Relaxed structures from a DFT study of these cases:
- the reaction Zr* + F* + C2H6(g) → Zr(C2H5)* + HF(g) at a top Zr atom (originally bonded to 6 F) on β-ZrF4(-111)
- the etch reaction ZrF4(s) + C2H6(g) → ZrF3(C2H5)(g) + HF(g) of bulk ZrF4 (C2/c)
- the reaction Zr* + 4 F* + C2H6(g) → Zr vacancy + ZrF3(C2H5)(g) + HF(g) at a top Zr atom (originally bonded to 6 F) on β-ZrF4(-111)
- the reaction Zr* + F* + Zn(C2H5)2(g) → Zr(C2H5)* + ZnF(C2H5)(g) at a top Zr atom (originally bonded to 6 F) on β-ZrF4(-111)
- the reaction Zr* + 4 F* → Zr vacancy + ZrF4(g) at a top Zr atom (originally bonded to 6 F) on β-ZrF4(-111)
- the reaction Zr(C2H5)* + 3 F* → Zr vacancy + ZrF3(C2H5)(g) at a top Zr atom (originally bonded to 6 F) on β-ZrF4(-111)
- a top Zr atom (originally bonded to 6 F) carrying 1 C2H5 (the surface has 1 F fewer) on β-ZrF4(-111)
- the reaction Zr* + 4 F* + Zn(C2H5)2(g) → Zr vacancy + ZrF3(C2H5)(g) + ZnF(C2H5)(g) at a top Zr atom (originally bonded to 6 F) on β-ZrF4(-111)

They can include metastable forms and reference structures, such as a clean host or a free molecule. Learned potentials proposed many of the starting structures, and made any amorphous part.

A slab (108 F and 27 Zr atoms), relaxed in r2SCAN+rVV10 with the first 40 atoms held:
135
Lattice="12.5928 0 0 -5.6259 14.2797 0 0 0 30" pbc="T T F"
F 6.562 5.092 6
F 6.148 13.282 6.018
F -0.37 8.184 6.238
F 1.135 10.67 6.421
F 6.27 8.835 6.526
F -0.159 4.394 6.559
F 0.443 13.901 6.705
F 3.51 0.959 6.776
F 0.489 1.557 6.794
F 4.364 11.042 6.801
F -3.847 11.376 6.829
F 8.179 2.036 6.931
F 2.119 6.652 6.933
F -2.265 6.295 7.135
F 5.268 2.695 7.272
Zr 12.093 0.12 7.498
Zr 0.02 9.569 7.461
F -1.667 10.677 7.642
F 10.385 1.208 7.726
Zr 5.885 4.556 7.659
F 4.163 5.598 7.713
Zr 5.387 9.849 7.846
Zr 4.942 0.502 7.925
Zr -1.109 5.087 8.024
F 9.955 3.728 8.215
F 3.912 8.376 8.154
F -2.123 13.208 8.306
F -4.617 13.315 8.34
F 6.993 10.913 8.529
F 7.528 3.866 8.616
F 1.436 8.527 8.563
Zr -3.421 11.593 8.655
F 5.202 13.104 8.728
Zr 8.681 2.07 8.759
F 0.542 6.084 8.799
Zr 2.582 6.747 8.757
F -1.248 8.412 8.835
F 6.688 1.378 8.873
F 6.454 6.139 8.859
F 0.396 10.797 9.154
F 6.277 8.592 9.333
F -0.282 3.621 9.375
F -3.405 9.604 9.399
F 8.811 0.096 9.461
F -0.172 0.949 9.477
F 4.399 10.833 9.534
F 0.054 13.414 9.463
F 4.045 1.561 9.574
F 5.014 3.987 9.57
F 2.643 4.789 9.677
F -1.963 6.072 9.757
F 4.332 6.815 10.072
F 8.293 7.266 10.135
F 10.353 2.158 10.176
F -1.764 11.545 10.172
F 2.148 12.142 10.179
F 1.728 2.494 10.367
Zr -2.416 7.991 10.416
Zr 4.075 12.693 10.382
F -4.274 12.042 10.612
Zr 6.247 7.14 10.72
F 7.936 2.64 10.806
Zr 3.615 3.169 10.765
F 1.871 7.261 10.808
Zr 0.133 11.921 10.833
Zr -0.318 2.31 10.959
F -0.482 7.876 11.144
F 5.956 12.772 11.115
F 6.801 5.165 11.225
F 0.791 9.946 11.436
F 5.645 8.985 11.598
F 5.587 2.811 11.656
F -0.85 4.26 11.723
F -2.52 9.366 11.828
F -0.488 13.798 11.845
F 0.299 0.482 11.873
F 3.738 14.076 11.893
F 4.013 11.328 11.989
F 9.23 4.308 12.129
F 3.509 4.622 12.144
F -2.543 6.711 12.133
F 3.451 1.717 12.199
F 3.12 8.945 12.188
F -3.102 13.621 12.312
F 5.049 6.665 12.419
F 7.464 7.398 12.406
F 10.875 1.941 12.518
Zr 7.285 3.626 12.488
Zr 1.075 8.191 12.488
F -1.005 11.436 12.528
F 1.444 12.137 12.489
Zr 7.557 12.768 12.515
F 0.911 2.787 12.64
F 6.296 11.142 13.108
F -3.756 11.181 13.083
F -0.122 6.52 13.192
Zr -1.76 5.156 13.327
Zr 4.732 9.733 13.264
F 8.162 2.01 13.41
F 2.332 6.721 13.388
Zr 4.106 0.044 13.524
F -0.714 8.902 13.553
F 5.582 13.562 13.583
F 5.545 4.235 13.658
F 7.787 5.187 13.839
Zr 9.91 0.722 13.874
F 1.596 9.681 13.935
Zr 4.067 5.739 14.039
Zr -2.102 10.398 14.002
F 9.12 8.756 14.102
F 5.101 1.518 14.227
F 6.466 8.9 14.223
F 4.105 8.182 14.35
F -4.712 13.261 14.316
F 2.897 13.494 14.272
F 10.11 3.703 14.383
F 2.739 4.017 14.408
F -0.092 4.356 14.436
F 0.265 13.393 14.357
F 2.487 1.142 14.52
Zr 7.79 7.24 14.505
F 3.649 10.969 14.487
F -2.128 12.647 14.481
F 9.801 6.374 14.637
Zr 1.598 11.784 14.552
F -0.492 1.562 14.668
Zr 1.145 2.696 14.738
F 5.901 6.442 14.842
F -0.236 10.979 14.949
F 9.685 1.113 15.69
F 3.58 5.937 15.84
F -2.585 10.375 15.817
F 7.902 7.468 16.359
F 1.909 11.965 16.393
F 1.221 2.9 16.603

A slab (2 C, 107 F, 5 H and 27 Zr atoms), relaxed in r2SCAN+rVV10 with the first 40 atoms held:
141
Lattice="12.5928 0 0 -5.6259 14.2797 0 0 0 30" pbc="T T F"
F 6.562 5.092 6
F 6.148 13.282 6.018
F -0.37 8.184 6.238
F 1.135 10.67 6.421
F 6.27 8.835 6.526
F -0.159 4.394 6.559
F 0.443 13.901 6.705
F 3.51 0.959 6.776
F 0.489 1.557 6.794
F 4.364 11.042 6.801
F -3.847 11.376 6.829
F 8.179 2.036 6.931
F 2.119 6.652 6.933
F -2.265 6.295 7.135
F 5.268 2.695 7.272
Zr 12.093 0.12 7.498
Zr 0.02 9.569 7.461
F -1.667 10.677 7.642
F 10.385 1.208 7.726
Zr 5.885 4.556 7.659
F 4.163 5.598 7.713
Zr 5.387 9.849 7.846
Zr 4.942 0.502 7.925
Zr -1.109 5.087 8.024
F 9.955 3.728 8.215
F 3.912 8.376 8.154
F -2.123 13.208 8.306
F -4.617 13.315 8.34
F 6.993 10.913 8.529
F 7.528 3.866 8.616
F 1.436 8.527 8.563
Zr -3.421 11.593 8.655
F 5.202 13.104 8.728
Zr 8.681 2.07 8.759
F 0.542 6.084 8.799
Zr 2.582 6.747 8.757
F -1.248 8.412 8.835
F 6.688 1.378 8.873
F 6.454 6.139 8.859
F 0.396 10.797 9.154
F -0.259 3.603 9.34
F 6.275 8.589 9.329
F -3.404 9.609 9.406
F 8.814 0.097 9.466
F -0.189 0.925 9.489
F 4.408 10.836 9.538
F 0.059 13.411 9.457
F 4.061 1.545 9.596
F 5.003 3.979 9.565
F 2.637 4.786 9.681
F -1.963 6.079 9.75
F 4.334 6.813 10.073
F 8.294 7.27 10.137
F 10.349 2.169 10.167
F -1.759 11.549 10.173
F 2.156 12.141 10.18
F 1.741 2.458 10.332
Zr -2.412 7.994 10.421
Zr 4.082 12.697 10.385
F -4.267 12.055 10.618
Zr 6.25 7.138 10.719
F 7.929 2.632 10.809
Zr 3.606 3.163 10.768
F 1.877 7.262 10.808
Zr 0.14 11.923 10.831
Zr -0.315 2.322 10.94
F -0.473 7.902 11.134
F 5.967 12.803 11.118
F 6.782 5.16 11.23
F 0.813 9.957 11.439
F 5.67 8.99 11.598
F 5.577 2.805 11.653
F -0.916 4.276 11.65
F -2.52 9.371 11.838
F -0.476 13.804 11.842
F 0.332 0.513 11.899
F 3.74 14.08 11.898
F 4.028 11.333 11.991
F 9.204 4.316 12.131
F 3.516 4.634 12.135
F -2.526 6.715 12.127
F 3.423 1.74 12.241
F 3.141 8.943 12.186
F -3.081 13.629 12.327
F 5.047 6.683 12.426
F 7.472 7.379 12.408
F 10.883 1.944 12.504
Zr 7.279 3.616 12.489
Zr 1.085 8.194 12.485
F -0.996 11.439 12.527
F 1.452 12.149 12.492
Zr -5.024 12.784 12.518
F 0.893 2.9 12.568
F -3.748 11.192 13.095
F 6.311 11.151 13.106
F -0.109 6.536 13.165
Zr -1.741 5.138 13.313
Zr 4.748 9.733 13.263
F 8.17 2.004 13.412
F 2.345 6.727 13.395
Zr 4.135 0.042 13.532
F -0.7 8.909 13.553
F 5.589 13.562 13.578
F 5.541 4.233 13.657
Zr 9.925 0.731 13.867
F 7.776 5.172 13.858
F 1.616 9.684 13.933
Zr 4.074 5.734 14.033
Zr -2.092 10.398 14
F 9.132 8.749 14.112
F 5.169 1.52 14.181
F 6.482 8.896 14.218
F -0.09 4.356 14.341
F -4.699 13.283 14.32
F 2.913 13.503 14.282
F 10.112 3.682 14.367
F 2.794 3.983 14.4
F 4.111 8.206 14.368
F 0.282 13.394 14.37
Zr 7.802 7.227 14.5
F 3.668 10.977 14.487
Zr 1.619 11.782 14.549
F -2.107 12.642 14.486
F 2.581 1.106 14.629
F -0.453 1.535 14.63
F 9.808 6.357 14.624
Zr 1.196 2.654 14.675
F 5.898 6.444 14.843
F -0.217 10.979 14.943
F 9.732 1.112 15.693
F 3.573 5.923 15.838
F -2.563 10.37 15.82
F 7.911 7.44 16.359
F 1.92 11.963 16.393
C 0.913 3.188 16.754
H 11.357 2.967 16.989
H -0.672 4.636 16.956
H 1.183 2.174 17.127
H 1.729 3.856 17.061
C -0.431 3.631 17.309
H -0.437 3.664 18.402

A slab (2 C, 107 F, 5 H and 27 Zr atoms), relaxed in r2SCAN+rVV10 with the first 40 atoms held:
141
Lattice="12.5928 0 0 -5.6259 14.2797 0 0 0 30" pbc="T T F"
F 6.562 5.092 6
F 6.148 13.282 6.018
F -0.37 8.184 6.238
F 1.135 10.67 6.421
F 6.27 8.835 6.526
F -0.159 4.394 6.559
F 0.443 13.901 6.705
F 3.51 0.959 6.776
F 0.489 1.557 6.794
F 4.364 11.042 6.801
F -3.847 11.376 6.829
F 8.179 2.036 6.931
F 2.119 6.652 6.933
F -2.265 6.295 7.135
F 5.268 2.695 7.272
Zr 12.093 0.12 7.498
Zr 0.02 9.569 7.461
F -1.667 10.677 7.642
F 10.385 1.208 7.726
Zr 5.885 4.556 7.659
F 4.163 5.598 7.713
Zr 5.387 9.849 7.846
Zr 4.942 0.502 7.925
Zr -1.109 5.087 8.024
F 9.955 3.728 8.215
F 3.912 8.376 8.154
F -2.123 13.208 8.306
F -4.617 13.315 8.34
F 6.993 10.913 8.529
F 7.528 3.866 8.616
F 1.436 8.527 8.563
Zr -3.421 11.593 8.655
F 5.202 13.104 8.728
Zr 8.681 2.07 8.759
F 0.542 6.084 8.799
Zr 2.582 6.747 8.757
F -1.248 8.412 8.835
F 6.688 1.378 8.873
F 6.454 6.139 8.859
F 0.396 10.797 9.154
F -0.27 3.605 9.349
F 6.271 8.59 9.334
F -3.406 9.608 9.403
F 0.061 13.406 9.449
F 8.813 0.097 9.468
F -0.183 0.937 9.488
F 4.407 10.837 9.538
F 4.044 1.559 9.575
F 5.006 3.989 9.563
F 2.638 4.789 9.678
F -1.964 6.081 9.75
F 4.331 6.813 10.074
F 8.289 7.273 10.139
F 10.351 2.164 10.175
F -1.761 11.546 10.171
F 2.156 12.141 10.182
F 1.728 2.484 10.362
Zr -2.415 7.996 10.42
Zr 4.082 12.698 10.387
F -4.273 12.048 10.619
Zr 6.245 7.137 10.721
F 7.929 2.628 10.809
Zr 3.61 3.169 10.762
F 1.873 7.259 10.81
Zr 0.14 11.92 10.829
Zr -0.318 2.321 10.954
F -0.478 7.906 11.134
F 5.965 12.796 11.122
F 6.788 5.161 11.23
F 0.812 9.954 11.44
F 5.579 2.819 11.639
F 5.663 8.985 11.605
F -0.895 4.27 11.663
F -2.53 9.372 11.839
F -0.468 13.794 11.825
F 0.32 0.502 11.893
F 3.743 14.08 11.902
F 4.025 11.331 11.991
F 9.208 4.311 12.124
F 3.499 4.624 12.144
F -2.534 6.716 12.124
F 3.445 1.72 12.199
F 3.136 8.941 12.19
F -3.08 13.617 12.308
F 5.039 6.669 12.428
F 7.465 7.382 12.411
F 10.88 1.946 12.518
Zr 7.279 3.614 12.487
Zr 1.081 8.191 12.486
F -0.998 11.435 12.526
F 1.45 12.142 12.493
Zr -5.024 12.782 12.517
F 0.893 2.847 12.629
F -3.758 11.194 13.105
F 6.305 11.157 13.117
F -0.115 6.543 13.163
Zr -1.753 5.14 13.312
Zr 4.742 9.733 13.267
F 8.169 2.004 13.41
F 2.344 6.722 13.4
Zr 4.138 0.046 13.511
F -0.708 8.911 13.554
F 5.587 13.569 13.592
F 5.536 4.224 13.659
F 7.771 5.174 13.849
Zr 9.914 0.731 13.877
F 1.61 9.681 13.936
Zr 4.062 5.713 14.034
Zr -2.096 10.401 14.001
F 5.227 1.511 14.11
F 9.123 8.753 14.12
F 6.478 8.897 14.224
F -0.118 4.363 14.326
F -4.694 13.319 14.314
F 2.907 13.496 14.278
F 10.086 3.698 14.378
F 2.785 3.957 14.418
F 4.105 8.214 14.375
F 0.277 13.385 14.372
Zr 7.792 7.228 14.501
F 3.661 10.979 14.49
Zr 1.611 11.779 14.55
F -2.109 12.645 14.475
F 2.625 1.126 14.563
F 9.797 6.364 14.623
F -0.52 1.562 14.682
Zr 1.158 2.646 14.725
F 5.887 6.44 14.839
F -0.224 10.974 14.95
F 9.682 1.104 15.703
F 3.568 5.91 15.842
F -2.574 10.382 15.822
F 7.897 7.431 16.363
F 1.916 11.959 16.396
H 1.261 1.218 16.518
C 0.904 3.406 16.741
H -0.136 3.626 16.978
H 1.547 4.239 17.02
C 1.365 2.052 17.26
H 2.414 2.036 17.554
H 0.754 1.68 18.083

A slab (2 C, 107 F, 5 H and 27 Zr atoms), relaxed in r2SCAN+rVV10 with the first 40 atoms held:
141
Lattice="12.5928 0 0 -5.6259 14.2797 0 0 0 30" pbc="T T F"
F 6.562 5.092 6
F 6.148 13.282 6.018
F -0.37 8.184 6.238
F 1.135 10.67 6.421
F 6.27 8.835 6.526
F -0.159 4.394 6.559
F 0.443 13.901 6.705
F 3.51 0.959 6.776
F 0.489 1.557 6.794
F 4.364 11.042 6.801
F -3.847 11.376 6.829
F 8.179 2.036 6.931
F 2.119 6.652 6.933
F -2.265 6.295 7.135
F 5.268 2.695 7.272
Zr 12.093 0.12 7.498
Zr 0.02 9.569 7.461
F -1.667 10.677 7.642
F 10.385 1.208 7.726
Zr 5.885 4.556 7.659
F 4.163 5.598 7.713
Zr 5.387 9.849 7.846
Zr 4.942 0.502 7.925
Zr -1.109 5.087 8.024
F 9.955 3.728 8.215
F 3.912 8.376 8.154
F -2.123 13.208 8.306
F -4.617 13.315 8.34
F 6.993 10.913 8.529
F 7.528 3.866 8.616
F 1.436 8.527 8.563
Zr -3.421 11.593 8.655
F 5.202 13.104 8.728
Zr 8.681 2.07 8.759
F 0.542 6.084 8.799
Zr 2.582 6.747 8.757
F -1.248 8.412 8.835
F 6.688 1.378 8.873
F 6.454 6.139 8.859
F 0.396 10.797 9.154
F 6.27 8.569 9.308
F -0.112 1.021 9.426
F -0.293 3.632 9.377
F -3.407 9.595 9.386
F 8.793 0.067 9.479
F 4.014 1.594 9.547
F 0.047 13.429 9.486
F 5.051 4.001 9.566
F 2.661 4.785 9.64
F 4.354 10.832 9.562
F -1.932 6.1 9.764
F 10.359 2.127 10.139
F 4.336 6.82 10.087
F 8.301 7.251 10.11
F -1.801 11.537 10.123
F 2.111 12.171 10.348
Zr -2.422 8.009 10.416
Zr 4.05 12.69 10.392
F 1.718 2.586 10.463
F -4.403 11.823 10.631
Zr 3.638 3.216 10.74
Zr 6.271 7.122 10.72
F 7.923 2.603 10.777
F 1.84 7.219 10.792
Zr 0.077 11.941 10.866
Zr -0.316 2.321 10.985
F -0.483 8.082 11.141
F 5.928 12.602 11.098
F 6.788 5.147 11.227
F 0.972 10.025 11.54
F 5.767 9.021 11.563
F 0.183 0.383 11.746
F 5.579 2.786 11.661
F -0.812 4.266 11.698
F -3.172 13.488 11.826
F -2.652 9.319 11.895
F -0.738 13.645 11.86
F 3.914 14.06 11.917
F 9.231 4.308 12.004
F 3.601 4.678 12.08
F -2.524 6.731 12.11
F 3.235 8.837 12.127
F 3.913 11.31 12.129
F 3.395 1.733 12.157
F 5.098 6.709 12.446
F 7.519 7.4 12.399
F -1.068 11.211 12.391
Zr 7.536 12.709 12.414
F 10.805 1.998 12.459
Zr 7.321 3.586 12.474
Zr 1.117 8.154 12.469
F 1.253 12.341 12.68
F 0.79 2.598 12.784
F -0.094 6.53 13.05
F 6.318 11.122 13.116
Zr 4.795 9.623 13.232
F -3.783 11.248 13.233
Zr -1.815 5.124 13.278
Zr 3.548 0.059 13.404
F 8.193 1.962 13.352
F 2.367 6.717 13.394
F -0.612 8.903 13.616
F 5.61 4.173 13.672
F 5.814 13.546 13.655
F 7.843 5.193 13.769
Zr 10.067 0.761 13.92
F -4.199 13.759 13.944
F 1.816 9.564 13.972
Zr -2.032 10.361 14.001
Zr 4.092 5.702 14.07
F 5.235 0.505 14.175
F -3.451 8.815 14.234
F 6.512 8.87 14.212
F 3.092 13.353 14.215
F 9.932 3.711 14.314
F 2.846 4.071 14.336
F -1.983 12.542 14.327
F -0.29 4.398 14.375
F 4.154 8.144 14.378
Zr 7.833 7.213 14.505
Zr 1.952 11.618 14.466
F 2.752 1.508 14.595
F 9.833 6.403 14.613
F 11.79 1.651 14.682
F 3.899 10.83 14.66
F 0.008 11.155 14.701
F 5.971 6.397 14.842
Zr 1.081 2.815 15.006
F 9.438 1.087 15.657
F 3.665 5.95 15.874
F -2.215 10.374 15.869
H 0.959 0.338 16.265
F 1.908 12.062 16.28
F 1.211 4.083 16.402
F 7.931 7.423 16.363
C 1.017 1.354 16.669
H 2.007 1.468 17.133
H 11.512 1.576 17.224
C -0.089 1.624 17.681
H 0.021 2.611 18.133
H -0.083 0.892 18.494

A slab (2 C, 107 F, 5 H and 27 Zr atoms), relaxed in r2SCAN+rVV10 with the first 40 atoms held:
141
Lattice="12.5928 0 0 -5.6259 14.2797 0 0 0 30" pbc="T T F"
F 6.562 5.092 6
F 6.148 13.282 6.018
F -0.37 8.184 6.238
F 1.135 10.67 6.421
F 6.27 8.835 6.526
F -0.159 4.394 6.559
F 0.443 13.901 6.705
F 3.51 0.959 6.776
F 0.489 1.557 6.794
F 4.364 11.042 6.801
F -3.847 11.376 6.829
F 8.179 2.036 6.931
F 2.119 6.652 6.933
F -2.265 6.295 7.135
F 5.268 2.695 7.272
Zr 12.093 0.12 7.498
Zr 0.02 9.569 7.461
F -1.667 10.677 7.642
F 10.385 1.208 7.726
Zr 5.885 4.556 7.659
F 4.163 5.598 7.713
Zr 5.387 9.849 7.846
Zr 4.942 0.502 7.925
Zr -1.109 5.087 8.024
F 9.955 3.728 8.215
F 3.912 8.376 8.154
F -2.123 13.208 8.306
F -4.617 13.315 8.34
F 6.993 10.913 8.529
F 7.528 3.866 8.616
F 1.436 8.527 8.563
Zr -3.421 11.593 8.655
F 5.202 13.104 8.728
Zr 8.681 2.07 8.759
F 0.542 6.084 8.799
Zr 2.582 6.747 8.757
F -1.248 8.412 8.835
F 6.688 1.378 8.873
F 6.454 6.139 8.859
F 0.396 10.797 9.154
F 6.291 8.606 9.323
F 8.805 0.079 9.427
F -0.345 3.639 9.44
F -3.413 9.603 9.38
F -0.156 1.015 9.472
F 3.986 1.601 9.531
F 4.36 10.813 9.512
F 0.036 13.414 9.476
F 5.016 4.012 9.559
F 2.643 4.79 9.649
F -1.972 6.06 9.755
F 4.331 6.825 10.074
F 8.291 7.261 10.103
F -1.78 11.542 10.184
F 2.118 12.138 10.19
F 10.338 2.102 10.275
Zr 4.047 12.661 10.337
Zr -2.427 7.981 10.405
F 1.679 2.596 10.519
F -4.306 12.051 10.594
Zr 6.25 7.159 10.708
F 7.927 2.624 10.784
Zr 3.625 3.196 10.767
F 1.865 7.257 10.811
Zr 0.113 11.909 10.851
Zr -0.34 2.313 11.041
F -0.501 7.829 11.143
F 5.9 12.812 11.124
F 6.847 5.194 11.184
F 0.754 9.917 11.44
F 5.587 2.85 11.607
F 5.594 9.008 11.568
F 0.276 0.468 11.848
F -0.835 4.234 11.805
F -2.532 9.367 11.794
F -0.504 13.749 11.861
F 3.568 14.014 11.861
F 4 11.327 11.957
F 9.26 4.241 12.115
F 3.521 4.666 12.116
F -2.579 6.695 12.131
F 3.47 1.721 12.171
F 3.073 8.965 12.214
F -3.12 13.644 12.305
F 5.091 6.676 12.416
F 7.465 7.479 12.373
Zr 7.281 3.663 12.451
Zr 1.037 8.156 12.495
F 1.433 12.081 12.526
Zr 7.547 12.772 12.487
F -0.997 11.398 12.552
F 10.887 1.886 12.709
F 0.819 2.668 12.852
F -3.786 11.18 13.026
F 6.257 11.179 13.105
F -0.141 6.52 13.218
Zr 4.71 9.743 13.248
F 8.077 2.005 13.389
Zr -1.817 5.165 13.372
F 2.33 6.696 13.379
Zr 4.084 0.084 13.54
F -0.776 8.896 13.541
F 5.651 4.279 13.604
F 5.524 13.636 13.577
F 7.848 5.281 13.748
Zr 9.656 0.611 13.763
F 5.34 1.46 14.007
F 9.088 8.789 14.047
F 1.521 9.611 13.984
Zr -2.153 10.408 14.003
Zr 4.103 5.778 14.057
F 6.446 8.925 14.206
F 4.114 8.175 14.325
F -4.738 13.245 14.294
F 3.203 3.938 14.428
F 3.576 10.945 14.448
F -2.167 12.63 14.442
F 0.196 13.305 14.425
F 2.761 13.425 14.351
F 9.974 3.804 14.472
F -0.2 4.356 14.463
Zr 7.791 7.28 14.487
F 2.705 1.245 14.571
Zr 1.485 11.683 14.589
F 9.814 6.461 14.666
Zr 1.329 2.958 14.892
F 5.93 6.439 14.875
F -0.33 10.895 15.043
H -0.14 0.721 15.257
F 9.83 1.144 15.551
F 3.53 6.063 15.818
F -2.729 10.409 15.796
C 0.283 1.416 15.993
F 7.905 7.545 16.337
H -0.542 2.038 16.382
F 1.889 11.835 16.416
F 1.547 3.93 16.5
H -3.89 14.265 16.708
C 0.971 0.651 17.112
H 0.27 0.029 17.676
H 1.447 1.331 17.822

A slab (104 F and 26 Zr atoms), relaxed in r2SCAN+rVV10 with the first 40 atoms held:
130
Lattice="12.5928 0 0 -5.6259 14.2797 0 0 0 30" pbc="T T F"
F 6.562 5.092 6
F 6.148 13.282 6.018
F -0.37 8.184 6.238
F 1.135 10.67 6.421
F 6.27 8.835 6.526
F -0.159 4.394 6.559
F 0.443 13.901 6.705
F 3.51 0.959 6.776
F 0.489 1.557 6.794
F 4.364 11.042 6.801
F -3.847 11.376 6.829
F 8.179 2.036 6.931
F 2.119 6.652 6.933
F -2.265 6.295 7.135
F 5.268 2.695 7.272
Zr 12.093 0.12 7.498
Zr 0.02 9.569 7.461
F -1.667 10.677 7.642
F 10.385 1.208 7.726
Zr 5.885 4.556 7.659
F 4.163 5.598 7.713
Zr 5.387 9.849 7.846
Zr 4.942 0.502 7.925
Zr -1.109 5.087 8.024
F 9.955 3.728 8.215
F 3.912 8.376 8.154
F -2.123 13.208 8.306
F -4.617 13.315 8.34
F 6.993 10.913 8.529
F 7.528 3.866 8.616
F 1.436 8.527 8.563
Zr -3.421 11.593 8.655
F 5.202 13.104 8.728
Zr 8.681 2.07 8.759
F 0.542 6.084 8.799
Zr 2.582 6.747 8.757
F -1.248 8.412 8.835
F 6.688 1.378 8.873
F 6.454 6.139 8.859
F 0.396 10.797 9.154
F -0.223 3.573 9.278
F 6.278 8.571 9.314
F 4.739 3.983 9.44
F -3.425 9.614 9.394
F 0.099 13.361 9.372
F 8.843 0.109 9.486
F 12.26 0.836 9.52
F 4.428 10.825 9.546
F 4.133 1.532 9.675
F 2.49 4.831 9.768
F -1.943 6.094 9.776
F 1.78 2.147 9.882
F 4.341 6.801 10.064
F 8.312 7.263 10.09
F 10.343 2.233 10.239
F -1.74 11.552 10.168
F 2.2 12.135 10.175
Zr -2.426 8.039 10.398
Zr 4.127 12.687 10.369
F -4.245 12.078 10.623
Zr 6.287 7.092 10.695
Zr 3.36 3.148 10.769
F 1.884 7.298 10.808
Zr 0.182 11.933 10.812
Zr -0.178 2.311 10.88
F 7.826 2.548 10.939
F 6.002 12.898 11.126
F -0.493 7.908 11.15
F 6.813 5.131 11.309
F 0.888 9.946 11.397
F 5.357 3.096 11.489
F -0.889 4.203 11.615
F 5.717 9.002 11.579
F -2.518 9.418 11.824
F -0.263 13.765 11.755
F 0.578 0.582 11.851
F 1.382 3.247 11.873
F 3.703 14.043 11.897
F 4.103 11.344 11.986
F -2.624 6.831 12.096
F 3.181 8.97 12.194
F 3.489 1.708 12.301
F 9.2 4.242 12.327
F 3.418 4.694 12.299
F -2.894 13.596 12.288
F 5.105 6.731 12.366
F 7.492 7.392 12.397
Zr 1.088 8.228 12.463
F -0.904 11.364 12.493
F 1.538 12.093 12.516
Zr -4.93 12.857 12.515
F 11.153 1.867 12.617
Zr 7.028 3.407 12.593
Zr -1.8 5.206 13.114
F -0.138 6.406 13.111
F -3.749 11.209 13.111
F 6.344 11.193 13.111
Zr 4.811 9.745 13.231
F 6.07 1.686 13.32
F 2.261 6.802 13.423
Zr 4.301 0.083 13.464
F -0.687 8.861 13.548
F 5.766 13.642 13.509
F 8.495 2.166 13.574
F 5.364 4.235 13.737
Zr 9.909 0.659 13.756
F 7.609 5.088 13.898
Zr 4.081 5.868 13.941
F 1.619 9.662 13.94
Zr -2.081 10.401 13.967
F 9.14 8.703 14.116
F 6.47 8.884 14.208
F 4.119 8.12 14.322
F -1.973 12.613 14.342
F -4.508 13.457 14.262
F 0.393 13.457 14.371
F 2.989 13.48 14.373
F -1.339 3.986 14.482
Zr 7.778 7.167 14.478
F 3.685 10.932 14.469
F 9.692 6.237 14.55
Zr 1.633 11.747 14.561
F 5.828 6.455 14.915
F -0.193 10.969 14.943
F 3.822 1.12 14.952
F 10.38 1.156 15.499
F 3.25 5.221 15.496
F -2.563 10.399 15.78
F 7.895 7.436 16.328
F 1.972 11.912 16.401
